Relaxed structures from a DFT study of gaseous Li(OAc); name: (acetato)lithium

They can include metastable forms and fragments. An ion may have rearranged or come apart. Learned potentials proposed many of the starting structures.

The neutral form of Li(OAc) (2 C, 3 H, 1 Li and 2 O atoms, singlet), relaxed in ωB97X-D3(BJ):
8
pbc="F F F"
Li -1.505 -0.239 2.074
O -1.504 0.263 0.3
C -0.281 -0.064 0.378
C 0.605 0.089 -0.836
O 0.217 -0.496 1.462
H 1.451 -0.594 -0.779
H 0.029 -0.072 -1.747
H 0.987 1.113 -0.852

The cation of Li(OAc) (2 C, 3 H, 1 Li and 2 O atoms, charge +1, doublet), relaxed in ωB97X-D3(BJ):
8
pbc="F F F"
Li -1.711 -0.31 2.378
O -1.461 0.185 0.35
C -0.218 -0.046 0.272
C 0.654 0.104 -0.902
O 0.109 -0.415 1.44
H 1.448 -0.644 -0.87
H 0.067 0.028 -1.817
H 1.111 1.098 -0.851

The anion of Li(OAc) (2 C, 3 H, 1 Li and 2 O atoms, charge -1, doublet), relaxed in ωB97X-D3(BJ):
8
pbc="F F F"
Li -1.562 -0.267 2.134
O -1.492 0.289 0.291
C -0.284 -0.07 0.372
C 0.615 0.101 -0.842
O 0.211 -0.544 1.432
H 1.411 -0.643 -0.834
H 0.03 0.039 -1.761
H 1.072 1.094 -0.792
